Relaxed point defects in CdMgZnS3 (Cc)

Each is one defect in a periodic cell, named by the atoms that it adds and removes. Nearby atoms may have rearranged, and its site needn't be the most stable one. Unless it was free, the lattice is the bulk crystal's, which may come from another functional.

P in place of one S atom (Cd10Mg10PS29Zn10, charge +1), relaxed in r2SCAN+rVV10:
60
Lattice="-5.9728 -3.4481 -6.4696 -5.9727 10.3442 -0.0105 11.9452 0 -6.4379" pbc="T T T"
S 3.904 -1.048 -10.629
S 2.111 2.273 -10.427
S -0.126 5.666 -10.387
Mg 2.024 -2.343 -9.79
Cd 5.892 -2.241 -9.677
Zn 3.972 1.088 -9.693
Cd -0.049 1.183 -9.66
Zn -2.089 4.588 -9.694
Mg 1.96 4.577 -9.717
Zn 3.494 7.758 -9.479
S 3.898 1.069 -7.389
S -2.058 4.45 -7.36
S -3.747 7.944 -7.396
S -1.966 -2.341 -7.28
S 2.096 4.656 -7.288
S 3.912 7.954 -7.288
S 8.1 1.14 -7.21
S -3.869 1.177 -7.227
S -6.093 4.705 -7.174
S -0.082 8.175 -7.153
S -0.021 1.259 -7.118
S 5.893 4.7 -7.105
Cd 0.194 -1.193 -6.58
Mg -3.912 -1.13 -6.482
Zn 3.932 -1.09 -6.506
Cd -6.034 2.26 -6.47
Zn -1.988 2.307 -6.457
Zn 9.973 2.322 -6.482
Mg 2.054 2.364 -6.465
Mg -3.96 5.694 -6.529
Cd -0.059 5.724 -6.476
Cd 5.972 9.187 -6.452
Cd 5.925 2.239 -6.447
Mg 7.996 5.646 -6.352
Zn -7.97 5.839 -6.45
Zn 3.943 5.762 -6.424
Mg 1.982 9.196 -6.414
P 3.477 -0.823 -4.221
S 1.276 -0.984 -4.11
S -1.938 2.242 -4.117
S -3.862 5.501 -4.089
S -8.016 5.834 -4.103
S 3.937 5.903 -4.111
S -3.859 -1.141 -4.036
S 2.242 2.568 -4.036
S 1.925 9.111 -3.993
S -6.013 2.134 -3.937
S 5.925 2.2 -3.904
S -0.139 5.678 -3.928
Cd 0.243 1.296 -3.252
Zn -1.965 4.398 -3.274
Mg -3.914 1.15 -3.195
Zn 3.951 1.225 -3.181
Cd -6.027 4.536 -3.177
Mg 2.001 4.797 -3.178
Cd -0.348 8.115 -3.243
Mg -3.613 7.554 -2.945
S -2.071 4.469 -0.932
S -0.008 1.249 -0.736
S -3.831 7.981 -0.622

P in place of one S atom (Cd10Mg10PS29Zn10, charge +3), relaxed in r2SCAN+rVV10:
60
Lattice="-5.9728 -3.4481 -6.4696 -5.9727 10.3442 -0.0105 11.9452 0 -6.4379" pbc="T T T"
S 4.019 -1.098 -10.513
S 2.02 2.215 -10.375
S -0.02 5.608 -10.395
S 0.042 -1.485 -10.238
S 5.909 2.137 -10.233
Zn 3.933 1.103 -9.969
Cd 0.203 8.037 -9.81
Mg 2.23 -2.462 -9.675
Cd -0.184 1.139 -9.669
Zn -1.905 4.5 -9.662
Mg 2.06 4.601 -9.736
S -1.876 -2.541 -7.541
S 3.996 7.919 -7.416
S -3.871 1.163 -7.31
S -1.984 4.452 -7.344
S 2.095 4.73 -7.325
S 8.145 1.112 -7.212
S -0.187 1.152 -7.175
S -3.792 7.925 -7.243
S 0.043 8.188 -7.238
Zn 4.036 -1.172 -7.087
S 5.912 4.659 -7.076
S -5.932 4.605 -7.004
S 3.769 1.067 -6.879
Mg -3.912 -1.147 -6.665
Mg 1.701 2.505 -6.617
Cd 0.119 -1.217 -6.465
Cd 6.028 2.226 -6.525
Zn 3.97 5.787 -6.481
Mg 2.138 9.155 -6.475
Cd -5.981 2.153 -6.364
Zn -2.068 2.323 -6.427
Zn 9.984 2.304 -6.423
Mg -3.842 5.637 -6.369
Zn -7.859 5.672 -6.415
Mg 7.995 5.696 -6.365
Cd -0.04 5.771 -6.429
Cd 5.962 9.144 -6.43
Zn 3.322 1.133 -4.57
S -3.717 -1.129 -4.217
S 1.697 2.577 -4.172
S 3.889 5.84 -4.161
S -2.147 2.489 -4.115
S -7.979 5.854 -4.133
S 2.247 9.105 -4.062
S -0.008 -1.21 -3.96
S -3.85 5.707 -3.956
S -0.196 5.901 -3.897
Zn -7.951 8.016 -3.293
Mg -3.913 1.097 -3.222
Cd -0.205 1.203 -3.204
Cd -6.003 4.586 -3.195
Mg 1.895 4.829 -3.242
Zn -1.974 4.597 -3.129
P 4.781 0.345 -3.028
Mg -4.304 7.792 -2.99
Cd 0.135 8.252 -3.025
S -2.056 4.462 -0.806
S -0.032 1.222 -0.698
S -3.788 8.018 -0.703

P in place of one S atom (Cd10Mg10PS29Zn10, atomic moments summing to 0.5 μB), relaxed in r2SCAN+rVV10:
60
Lattice="-5.9728 -3.4481 -6.4696 -5.9727 10.3442 -0.0105 11.9452 0 -6.4379" pbc="T T T"
S 3.95 -1.011 -10.605
S 2.151 2.341 -10.467
S -0.045 5.655 -10.376
Mg 2.12 -2.311 -9.734
Cd 5.97 -2.246 -9.68
Zn 3.981 1.138 -9.681
Zn -1.988 4.573 -9.697
Mg 2.044 4.624 -9.662
Cd 0.035 1.18 -9.648
S -2.064 4.516 -7.363
S -2.086 -2.436 -7.317
S 3.944 1.05 -7.349
S 8.163 1.117 -7.291
S -3.834 1.155 -7.258
S 3.933 7.925 -7.349
S -3.886 8.07 -7.313
S 2.138 4.61 -7.229
S -6.04 4.712 -7.172
S -0.039 1.303 -7.102
S 5.923 4.666 -7.129
S -0.079 8.159 -7.147
Cd -0.062 -1.158 -6.487
Mg -3.95 -1.144 -6.465
Zn 3.94 -1.099 -6.458
Cd -5.99 2.264 -6.495
Zn 9.969 2.34 -6.475
Zn -2.001 2.364 -6.466
Cd -0.018 5.709 -6.456
Zn -7.991 5.76 -6.452
Mg -3.96 5.766 -6.486
Mg 2.034 9.175 -6.485
Cd 5.955 9.161 -6.451
Cd 6.049 2.193 -6.433
Mg 2.068 2.309 -6.439
Mg 7.995 5.733 -6.427
Zn 3.999 5.779 -6.438
S -2.037 2.424 -4.135
S -3.843 5.741 -4.052
S -8.006 5.854 -4.119
S 3.962 5.868 -4.102
S -2.089 9.265 -4.134
S -3.833 -1.148 -4.034
S -6.012 2.187 -3.95
S 2.145 2.299 -4.005
S 2.123 9.19 -4.046
S -0.049 -1.257 -3.936
P 5.802 2.244 -3.915
S -0.031 5.632 -3.913
Mg -3.922 1.158 -3.276
Cd -0.009 1.185 -3.253
Zn 3.965 1.063 -3.182
Cd -5.974 4.62 -3.237
Zn -1.995 4.571 -3.242
Mg 2.071 4.606 -3.224
Zn -7.958 8.014 -3.248
Mg -3.961 8.023 -3.226
Cd -0.032 8.084 -3.247
S -2.059 4.498 -0.907
S -3.858 8.027 -0.795
S -0.042 1.254 -0.708

P in place of one S atom (Cd10Mg10PS29Zn10, charge +2, atomic moments summing to 0.5 μB), relaxed in r2SCAN+rVV10:
60
Lattice="-5.9728 -3.4481 -6.4696 -5.9727 10.3442 -0.0105 11.9452 0 -6.4379" pbc="T T T"
S 3.93 -1.03 -10.605
S 2.121 2.258 -10.413
S -0.012 5.692 -10.376
Mg 2.037 -2.301 -9.812
Cd 5.913 -2.224 -9.653
Zn 3.973 1.086 -9.661
Cd -0.046 1.162 -9.689
Zn -1.927 4.603 -9.683
Mg 2.041 4.567 -9.714
Zn 3.514 7.752 -9.52
S -2.048 4.469 -7.362
S -3.82 7.92 -7.419
S -2.047 -2.352 -7.285
S 3.885 1.025 -7.332
S 2.139 4.658 -7.288
S 3.943 7.944 -7.328
S -3.878 1.199 -7.228
S 8.092 1.165 -7.192
S -0.043 1.278 -7.141
S -6.08 4.706 -7.14
S 5.909 4.697 -7.085
S -0.082 8.173 -7.117
Cd 0.106 -1.184 -6.713
Zn 3.89 -1.184 -6.564
Zn -1.999 2.327 -6.459
Zn 9.957 2.339 -6.457
Mg 2.033 2.371 -6.489
Mg -3.94 5.695 -6.496
Cd -0.022 5.712 -6.515
Zn -7.993 5.833 -6.476
Mg 2.018 9.201 -6.485
Mg -3.954 -1.096 -6.449
Cd -6.034 2.246 -6.407
Cd 5.915 2.242 -6.436
Zn 3.969 5.776 -6.411
Cd 5.955 9.21 -6.43
Mg 8.006 5.659 -6.343
P 3.256 -0.721 -4.311
S 1.141 -0.863 -4.21
S -1.99 2.329 -4.123
S 2.212 2.557 -4.054
S -3.857 5.56 -4.07
S -7.963 5.833 -4.135
S 3.955 5.922 -4.102
S 2.161 9.182 -4.069
S -3.846 -1.115 -4.013
S -0.111 5.65 -3.96
S -6.017 2.144 -3.887
S 5.884 2.151 -3.891
Mg -3.909 1.175 -3.171
Cd 0.153 1.419 -3.205
Cd -6.004 4.539 -3.152
Zn -1.98 4.462 -3.219
Mg 2.042 4.772 -3.18
Zn 3.894 1.237 -3.137
Cd 0.278 7.929 -3.106
Mg -3.865 7.617 -2.963
S -2.059 4.487 -0.901
S -0.033 1.269 -0.71
S -3.852 7.996 -0.648

P in place of one S atom (Cd20Mg20PS59Zn20, charge -1), relaxed in r2SCAN+rVV10:
120
Lattice="-11.9453 0 -0.0211 0.0002 0 12.918 -5.9727 17.2403 -0.0105" pbc="T T T"
Mg -9.907 2.326 -0.008
Cd -5.989 2.259 -0.003
Zn -2.009 2.351 0.007
Mg -3.908 5.72 0.013
Zn -7.985 5.758 -0.013
Cd -5.986 9.136 0.01
Zn -13.925 9.212 -0.012
Mg -9.93 9.167 0.005
Mg -15.88 12.63 -0.012
Cd -11.959 12.586 -0.018
Zn -7.971 12.663 -0.001
Zn -13.947 16.117 -0.017
Mg -9.907 16.08 -0.007
Cd -5.988 16.059 0.002
Cd -11.961 5.694 0.123
S -2.093 2.388 2.335
S -8.001 5.856 2.32
S -13.985 9.319 2.314
S -8.014 12.757 2.333
S -13.984 16.174 2.32
S -9.779 2.265 2.423
S -3.872 5.727 2.441
S -9.807 9.217 2.429
S -15.79 12.656 2.42
S -9.812 16.07 2.427
S -6.023 2.166 2.545
S -11.992 12.52 2.529
S -6.019 15.999 2.547
P -11.97 5.588 2.577
S -6.007 9.075 2.552
Zn -7.961 1.084 3.225
Mg -3.939 1.13 3.236
Cd -11.969 1.24 3.186
Mg -9.871 4.578 3.242
Cd -5.993 4.624 3.227
Zn -1.956 4.589 3.219
Cd -11.953 7.965 3.176
Zn -7.981 8.007 3.209
Mg -3.901 8.026 3.215
Zn -13.949 11.442 3.205
Mg -9.9 11.487 3.221
Cd -5.982 11.516 3.217
Mg -15.885 14.948 3.212
Zn -7.956 14.905 3.222
Cd -11.952 14.956 3.214
S -14.005 11.38 5.545
S -8.017 1.012 5.565
S -2.099 4.451 5.589
S -8.024 7.926 5.554
S -8.02 14.82 5.562
S -15.789 14.93 5.648
S -3.851 1.12 5.673
S -12 1.257 5.745
S -9.783 4.566 5.695
S -3.837 8.037 5.661
S -9.807 11.49 5.658
S -6.025 4.695 5.778
S -11.993 8.188 5.773
S -6.021 11.597 5.769
S -11.996 15.032 5.763
Cd -11.974 5.707 6.326
Cd -5.985 9.14 6.446
Zn -13.941 9.222 6.447
Mg -15.881 12.632 6.445
Cd -11.962 12.58 6.439
Cd -5.988 16.06 6.445
Mg -9.907 2.277 6.455
Cd -5.988 2.255 6.456
Zn -2.01 2.324 6.471
Mg -3.94 5.739 6.469
Zn -7.968 5.779 6.465
Mg -9.907 9.182 6.45
Zn -7.969 12.668 6.459
Zn -13.944 16.109 6.45
Mg -9.909 16.071 6.456
S -2.051 2.396 8.806
S -8.016 5.866 8.798
S -14.005 9.308 8.782
S -8.02 12.751 8.796
S -13.992 16.196 8.787
S -9.816 2.287 8.886
S -11.999 5.623 8.907
S -3.848 5.75 8.9
S -9.8 9.196 8.883
S -15.783 12.645 8.879
S -9.809 16.087 8.891
S -6.024 2.18 9.004
S -6.016 9.084 8.999
S -11.99 12.527 8.989
S -6.019 15.98 8.997
Cd -11.957 8.051 9.643
Zn -7.975 1.112 9.692
Cd -11.96 1.191 9.688
Mg -3.934 1.151 9.699
Mg -9.922 4.606 9.655
Cd -5.987 4.633 9.695
Zn -1.985 4.567 9.679
Zn -7.965 8.01 9.699
Mg -3.93 8.041 9.707
Zn -13.939 11.448 9.679
Mg -9.905 11.483 9.687
Cd -5.982 11.524 9.686
Mg -15.88 14.942 9.674
Zn -7.963 14.902 9.687
Cd -11.954 14.972 9.673
S -8.027 1.027 12.027
S -2.042 4.477 11.995
S -8.024 7.93 12.032
S -13.999 11.379 12.011
S -8.018 14.82 12.024
S -3.849 1.131 12.127
S -9.809 4.593 12.068
S -3.841 8.031 12.138
S -9.811 11.478 12.119
S -15.793 14.929 12.107
S -11.995 1.259 12.229
S -6.012 4.699 12.233
S -11.996 8.147 12.174
S -6.021 11.591 12.231
S -11.995 15.038 12.217
